Relaxed structures: amorphous Al50Hf50 oxynitride with 20% N

A learned potential made each cell by melting and quenching, and DFT then relaxed it at 0 K.

A cell of the glass, with its volume free (Al20Hf19N12O50), relaxed in r2SCAN+rVV10:
101
Lattice="10.6243 0 0 0 10.6243 0 0 0 10.6243" pbc="T T T"
Hf 6.526 6.112 0.089
O 9.391 8.731 0.147
O 2.206 0.734 0.156
O 3.377 3.441 0.278
Hf 4.012 1.583 0.408
O 7.472 10.561 0.353
Hf 2.462 9.31 0.621
Al 5.313 8.788 0.784
Al 1.781 3.922 0.888
O 7.768 4.652 0.959
O 4.84 5.349 0.987
O 10.154 5.637 1.02
Al 1.153 6.409 1.147
O 3.891 7.843 1.359
O 10.505 0.203 1.613
O 6.95 2.07 1.63
O 1.031 2.545 1.696
N 1.029 8.115 1.705
Al 10.003 9.085 1.749
O 6.839 7.045 1.864
Al 6.992 0.321 2.021
O 2.08 5.24 2.198
O 4.22 1.465 2.322
N 5.667 9.733 2.359
Hf 8.647 5.767 2.521
O 2.464 10.102 2.723
O 9.095 7.943 2.776
Hf 4.445 6.107 2.882
Al 6.876 3.192 3.035
O 8.241 10.295 3.037
Hf 0.659 1.342 3.223
Al 4.183 10.559 3.227
Al 1.733 8.582 3.325
O 8.465 3.91 3.383
O 6.064 4.767 3.445
Hf 6.998 8.472 3.451
N 10.295 5.749 4.038
O 9.527 1.685 4.084
O 2.633 7.372 4.206
O 6.792 1.85 4.3
N 0.973 3.255 4.275
Hf 1.589 5.18 4.274
O 7.879 6.768 4.317
N 5.353 7.397 4.295
O 0.28 8.915 4.282
O 3.68 4.989 4.452
Al 9.725 7.436 4.467
Al 8.265 0.528 4.642
Hf 9.574 3.632 5.042
N 4.061 10.185 5.003
O 1.355 0.694 5.057
O 7.154 9.664 5.154
Hf 6.437 5.811 5.408
Hf 3.983 8.288 5.613
Al 1.541 2.322 5.73
Al 0.467 9.905 5.747
Al 6.48 2.377 5.998
O 8.32 5.022 6.04
O 3.243 2.487 6.068
O 5.736 3.953 6.156
O 9.501 7.726 6.183
N 9.427 10.581 6.231
Al 3.92 0.836 6.323
O 8.18 2.436 6.391
O 1.734 5.024 6.411
Hf 3.774 4.488 6.513
O 0.152 2.579 6.731
O 4.641 6.362 6.675
Hf 8.095 9.141 6.835
O 1.654 9.197 6.779
O 5.619 1.149 6.868
O 7.043 7.099 7.068
O 4.971 8.78 7.461
Hf 8.941 6.214 7.58
Hf 9.399 1.511 7.708
N 3.388 0.426 8.047
O 9.813 4.418 8.113
Al 5.574 7.25 8.152
Al 1.852 10.109 8.292
O 7.521 10.385 8.389
O 3.213 4.375 8.455
Hf 1.199 4.87 8.508
O 8.921 8.282 8.532
Hf 5.225 10.536 8.583
O 0.383 0.618 8.69
O 0.13 6.571 8.736
O 5.126 5.888 9.207
O 7.956 5.688 9.284
Al 10.484 8.179 9.423
N 1.492 8.888 9.598
O 5.688 1.679 9.813
N 8.894 2.21 9.812
Al 7.888 9.187 9.843
N 6.323 8.144 9.925
N 0.662 3.529 10.051
Hf 9.263 4.28 10.124
Al 3.821 5.029 10.086
O 2.121 5.71 10.377
Al 7.314 1.651 10.498
O 4.382 10.063 10.518
Hf 0.296 1.508 10.565

A cell of the glass, with its volume free (Al19Hf20N13O49), relaxed in r2SCAN+rVV10:
101
Lattice="10.5646 0 0 0 10.5646 0 0 0 10.5646" pbc="T T T"
O 1.192 5.598 0.191
N 0.941 8.095 0.186
N 6.318 7.074 0.361
N 8.039 9.11 0.365
O 0.008 3.216 0.547
O 7.875 3.108 0.571
Al 9.201 4.325 0.567
N 1.503 0.439 0.807
Al 8.271 0.361 0.951
Hf 3.405 1.06 1.233
O 4.875 10.09 1.228
Al 0.242 6.676 1.301
O 5.399 4.373 1.465
Al 5.346 6.15 1.64
O 3.737 6.964 1.607
Al 0.632 9.439 1.551
O 2.377 3.002 1.717
N 9.147 5.791 1.675
Hf 7.963 7.705 1.796
Hf 0.36 1.802 2.063
N 9.671 0.263 2.243
Hf 6.78 3.051 2.339
O 9.99 8.189 2.278
N 7.174 1.078 2.442
Al 5.769 10.496 2.747
O 0.991 6.116 2.917
O 1.732 8.771 2.907
O 4.355 1.109 3.015
O 6.441 6.442 2.969
N 6.952 9.07 3.203
O 0.096 3.51 3.278
O 8.069 3.931 3.498
Hf 2.853 7.127 3.48
O 1.535 1.397 3.675
Hf 9.71 5.239 3.683
Hf 2.08 3.566 3.796
O 3.527 5.089 3.759
Hf 8.394 10.526 3.947
Al 0.265 8.186 3.976
Al 6.169 7.714 4.131
O 5.721 3.133 4.19
Al 4.619 1.713 4.629
O 9.401 7.195 4.555
O 4.458 7.676 4.578
O 10.303 9.773 4.64
Al 1.045 0.36 5.079
O 5.687 0.417 5.079
Al 4.468 4.348 5.114
O 1.562 7.33 5.087
O 8.308 1.612 5.201
N 3.343 2.808 5.308
Hf 7.528 3.508 5.507
O 1.308 4.439 5.528
O 8.984 4.853 5.604
O 6.681 7.292 5.75
O 7.954 9.549 5.826
O 2.256 9.873 5.757
O 5.85 4.377 6.284
N 0.442 1.53 6.365
O 3.824 5.796 6.38
Hf 8.668 7.722 6.428
Al 5.041 7.278 6.489
Hf 1.719 6.109 6.647
Al 9.261 1.542 6.752
O 4.754 8.995 6.93
Hf 6.396 10.334 6.859
Hf 1.864 2.787 6.997
O 10.401 6.667 7.001
N 8.481 3.097 7.45
Hf 2.894 9.615 7.528
O 8.014 6.266 7.632
O 3.23 0.978 7.665
Hf 9.565 4.868 7.657
O 8.206 0.572 7.817
Al 4.908 4.807 7.754
O 5.857 1.548 7.873
O 3.661 3.568 7.955
O 1.039 4.536 8.042
O 5.379 6.504 8.12
O 2.023 7.52 8.226
O 9.449 8.646 8.284
Al 4.293 2.016 8.531
O 6.818 9.092 8.489
O 1.191 9.976 8.648
O 1.363 2.251 9.045
Al 0.497 8.376 8.957
Hf 7.387 2.337 9.089
N 6.095 4.113 9.148
Al 8.421 9.868 9.15
Hf 6.979 5.985 9.29
O 8.882 5.033 9.564
Al 0.719 0.745 9.687
O 3.947 8.684 9.652
O 9.526 0.611 9.993
O 3.552 5.148 10.085
O 6.958 0.652 10.178
N 4.069 2.271 10.331
Hf 1.872 3.773 10.32
Hf 2.805 7.129 10.275
Hf 5.896 9.092 10.302
Al 4.809 3.934 10.44

A cell of the glass, with its volume free (Al20Hf19N12O50), relaxed in r2SCAN+rVV10:
101
Lattice="10.5345 0 0 0 10.5345 0 0 0 10.5345" pbc="T T T"
Al 5.963 9.102 0.176
O 9.712 3.354 0.254
N 7.57 8.148 0.272
Al 2.084 5.528 0.435
O 1.746 1.592 0.47
N 4.647 2.979 0.808
Hf 9.577 7.199 0.843
O 2.465 9.186 1.034
O 5.992 0.261 1.179
Al 3.49 7.656 1.224
Hf 5.72 4.697 1.312
O 9.033 10.452 1.419
N 1.65 4.075 1.482
O 4.917 8.731 1.61
O 7.3 3.537 1.67
Al 9.038 3.95 1.722
Hf 2.976 2.574 1.983
O 4.687 6.387 2.036
Hf 7.802 1.469 2.122
O 2.313 6.593 2.117
O 0.162 8.277 2.189
N 9.794 5.53 2.261
Al 4.966 0.012 2.642
O 3.28 0.575 2.647
Al 2 9.754 2.687
O 8.134 8.075 2.826
N 9.351 2.634 2.948
O 6.823 5.682 2.924
Al 9.42 9.468 2.927
Al 0.863 4.388 3.113
Hf 6.081 7.65 3.088
O 6 1.561 3.325
O 4.212 4.126 3.298
Al 1.073 7.227 3.42
Al 3.416 5.812 3.483
O 1.606 2.775 3.717
N 0.517 10.289 3.717
O 8.253 0.161 3.772
Hf 8.578 6.172 3.803
N 2.368 8.452 4.05
Hf 0.055 1.638 4.138
N 5.374 9.473 4.116
N 1.59 5.627 4.35
O 4.607 6.782 4.534
O 10.038 7.504 4.53
Hf 5.552 3.247 4.647
Hf 6.621 0.388 5.09
O 8.715 4.762 5.114
O 7.175 7.227 5.097
Al 3.94 8.673 5.064
Al 1.328 9.446 5.28
O 4.487 1.987 5.524
O 7.268 2.344 5.522
O 5.891 4.717 6.035
Al 5.792 6.52 5.975
O 2.936 9.998 5.989
Al 0.901 5.715 6.138
N 10.285 1.687 6.183
Hf 9.002 8.102 6.226
O 7.652 9.64 6.183
Hf 8.903 3.292 6.327
O 0.347 4.113 6.516
O 4.735 7.956 6.675
N 0.124 9.178 6.68
O 5.502 0.178 6.883
O 9.979 6.516 7
Hf 3.621 0.955 7.174
Al 1 2.67 7.283
O 2.742 2.855 7.272
Al 10.417 0.287 7.389
O 1.926 6.499 7.395
O 6.705 6.551 7.675
Hf 6.296 9.101 7.71
O 1.536 0.695 8.014
O 4.315 5.324 8.064
O 8.041 3.454 8.169
Hf 6.289 4.584 8.152
O 8.211 8.438 8.247
Hf 3.6 7.219 8.428
O 5.11 2.951 8.539
Al 3.484 3.853 8.494
O 9.227 0.73 8.611
Hf 0.364 7.446 8.61
O 0.189 2.77 8.81
O 2.184 8.582 8.848
N 3.944 0.509 9.259
Al 7.513 6.977 9.335
O 5.21 8.206 9.305
O 6.572 10.258 9.344
Al 9.02 2.448 9.389
O 9.136 6.365 9.547
O 2.232 4.237 9.612
O 10.291 8.949 9.938
Hf 2.161 10.396 9.865
O 6.492 5.378 10.04
Hf 8.562 9.978 10.044
Hf 5.522 1.57 10.067
O 3.431 6.564 10.346
O 7.719 1.664 10.432
Al 0.955 3.159 10.419
O 0.802 6.57 10.408

A cell of the glass, with its volume free (Al20Hf19N12O50), relaxed in r2SCAN+rVV10:
101
Lattice="10.5683 0 0 0 10.5683 0 0 0 10.5683" pbc="T T T"
O 8.413 1.936 0.048
Hf 8.032 0.089 0.41
O 9.6 4.677 0.526
Al 0.893 0.932 0.647
O 1.869 3.864 0.749
Al 0.598 8.629 0.711
O 10.303 10.143 0.784
O 6.855 3.909 0.894
O 6.048 0.701 0.957
Al 6.123 8.415 0.998
O 2.642 0.695 1.107
O 4.485 2.738 1.322
O 5.596 6.682 1.327
Al 8.794 7.121 1.403
Al 0.226 3.839 1.495
O 0.025 2.077 1.611
O 4.539 8.96 1.589
Hf 3.539 7.063 1.674
N 7.812 8.699 1.661
O 10.486 7.389 1.815
O 2.044 8.657 1.766
Al 6.533 5.263 1.943
Al 3.148 3.579 2.002
Al 3.198 9.974 2.168
Hf 6.37 2.287 2.339
O 8.099 0.773 2.49
O 3.317 5.244 2.54
O 8.091 5.912 2.487
O 5.72 4.297 3.125
N 10.535 4.054 3.251
Hf 9.512 2.001 3.433
O 2.615 2.833 3.485
Hf 8.247 9.446 3.544
O 10.348 9.637 3.545
Hf 0.854 7.9 3.649
N 7.921 3.161 3.761
N 2.967 7.381 3.882
O 3.185 10.371 3.893
N 5.304 1.693 4.055
Al 3.482 1.55 4.316
Hf 9.127 5.244 4.287
Al 3.293 5.591 4.305
O 6.371 9.366 4.44
O 8.326 7.701 4.513
O 0.69 1.652 4.553
Al 1.097 3.468 4.571
N 0.086 6.56 4.908
O 9.029 0.38 5.039
Hf 6.358 3.739 4.977
Al 0.308 0.041 5.2
Al 5.707 0.261 5.167
O 2.217 4.633 5.344
O 4.616 4.902 5.262
O 1.248 9.067 5.398
Hf 3.26 8.656 5.52
N 7.498 5.336 5.668
O 10.175 3.8 5.783
Hf 6.78 7.602 5.796
O 3.261 1.874 6.084
O 4.751 7.379 6.144
O 6.731 1.078 6.29
O 4.494 10.074 6.321
Hf 3.663 3.845 6.696
Hf 0.353 7.214 6.792
Hf 8.528 0.186 6.991
N 0.393 0.625 7.083
O 5.692 3.424 7.059
N 7.127 9.171 7.123
O 2.303 7.757 7.17
O 9.869 8.806 7.435
Hf 10.296 2.758 7.457
Al 7.696 5.33 7.491
O 1.844 3.318 7.579
Al 6.655 2.116 7.714
O 9.245 6.328 7.718
N 8.464 2.09 7.761
Al 4.811 6.662 7.828
N 6.615 6.709 7.931
Hf 2.405 1.27 7.951
O 3.656 5.334 8.119
Hf 5.224 9.698 8.29
Hf 8.097 8.07 8.614
O 1.008 6.234 8.697
Al 0.135 10.095 8.701
O 4.184 7.966 8.848
O 5.944 1.056 8.926
N 3.544 0.021 9.014
O 8.133 4.531 8.986
Al 2.377 7.549 9.009
O 0.115 3.981 9.056
O 8.904 10.097 9.148
O 3.477 2.745 9.186
Hf 2.082 4.49 9.344
Al 9.752 5.53 9.372
O 0.908 1.084 9.463
O 1.127 8.767 9.58
O 6.57 9.005 9.909
O 9.026 7.042 10.206
Hf 4.413 1.355 10.369
Al 8.25 3.629 10.473
O 2.7 6.498 10.529

A cell of the glass, with its volume free (Al19Hf20N13O49), relaxed in r2SCAN+rVV10:
101
Lattice="10.7638 0 0 0 10.7638 0 0 0 10.7638" pbc="T T T"
O 9.866 4.378 0.057
Hf 8.602 6.12 0.147
N 2.178 7.924 0.133
O 4.354 3.118 0.343
Al 3.402 9.431 0.407
Hf 3.435 6.437 0.672
O 6.821 5.375 0.775
N 8.5 10.02 0.812
N 6.041 0.571 0.911
Al 2.616 3.198 0.922
Al 0.805 8.943 0.914
O 6.766 2.991 0.989
Hf 8.004 1.263 1.051
Hf 6.302 9.309 1.096
O 1.038 2.438 1.358
N 2.268 4.96 1.515
Al 5.168 2.062 1.577
N 2.019 10 1.823
Hf 0 4.146 1.895
O 10.313 8.149 1.882
O 4.413 9.441 1.917
O 9.069 5.554 2.121
O 3.391 1.923 2.23
O 9.047 2.83 2.164
Hf 7.496 4.291 2.431
O 4.115 6.993 2.557
Hf 1.446 0.926 2.727
Hf 8.962 9.538 2.752
Al 3.097 8.828 2.959
N 6.925 8.857 3.069
O 10.364 0.272 3.186
N 7.891 0.658 3.217
O 5.447 3.162 3.158
Al 0.073 7.241 3.322
O 1.765 7.692 3.323
O 0.479 5.525 3.428
O 6.436 5.743 3.375
Hf 2.751 5.851 3.659
O 0.116 3.066 3.841
Hf 9.198 1.955 4.093
O 2.591 3.919 4.225
Hf 3.818 2.372 4.267
Hf 5.8 7.516 4.251
O 7.853 3.536 4.422
O 9.572 7.939 4.359
Hf 6.542 10.588 4.434
O 4.753 0.546 4.57
O 3.84 8.826 4.613
N 2.218 0.934 4.654
Hf 6.129 4.572 5.048
O 4.499 6.035 5.147
Hf 0.724 4.416 5.297
Al 3.446 10.371 5.5
N 1.849 6.071 5.551
O 7.204 6.414 5.592
Al 8.885 6.961 5.645
O 6.518 8.893 5.646
O 5.047 2.998 5.83
O 10.062 1.201 5.879
O 9.972 5.598 6.057
Al 1.117 1.193 6.262
N 7.128 0.668 6.404
O 1.447 2.966 6.572
O 6.819 4.399 6.909
Hf 3.111 6.584 6.884
O 2.243 10.713 6.929
O 4.574 10.03 7.05
Al 8.818 0.993 7.145
Al 6.331 9.855 7.118
Hf 6.339 2.485 7.392
O 8.769 7.32 7.416
Al 7.3 5.985 7.602
O 3.12 4.831 7.723
O 8.392 2.539 7.928
Hf 10.551 6.36 8.049
O 5.806 6.815 8.044
N 1.526 7.477 7.974
Al 3.527 0.189 8.135
O 4.332 1.771 8.167
O 0.568 1.456 8.295
Al 1.142 3.094 8.334
O 10.688 4.323 8.4
O 9.204 10.581 8.357
O 6.842 9.36 8.684
Hf 3.942 3.638 9.003
O 8.239 5.191 9.023
O 6.015 3.428 9.148
Al 9.193 3.564 9.28
Al 1.617 8.77 9.279
Al 6.06 7.89 9.374
Al 10.397 0.605 9.486
O 2.97 10.099 9.543
Hf 8.851 9.018 9.69
O 2.174 3.151 9.784
O 9.971 7.217 9.785
O 4.513 5.353 10.136
N 0.183 9.728 10.104
O 9.32 1.856 10.241
O 4.818 8.357 10.522
N 7.43 7.797 10.609
Al 5.861 4.202 10.721
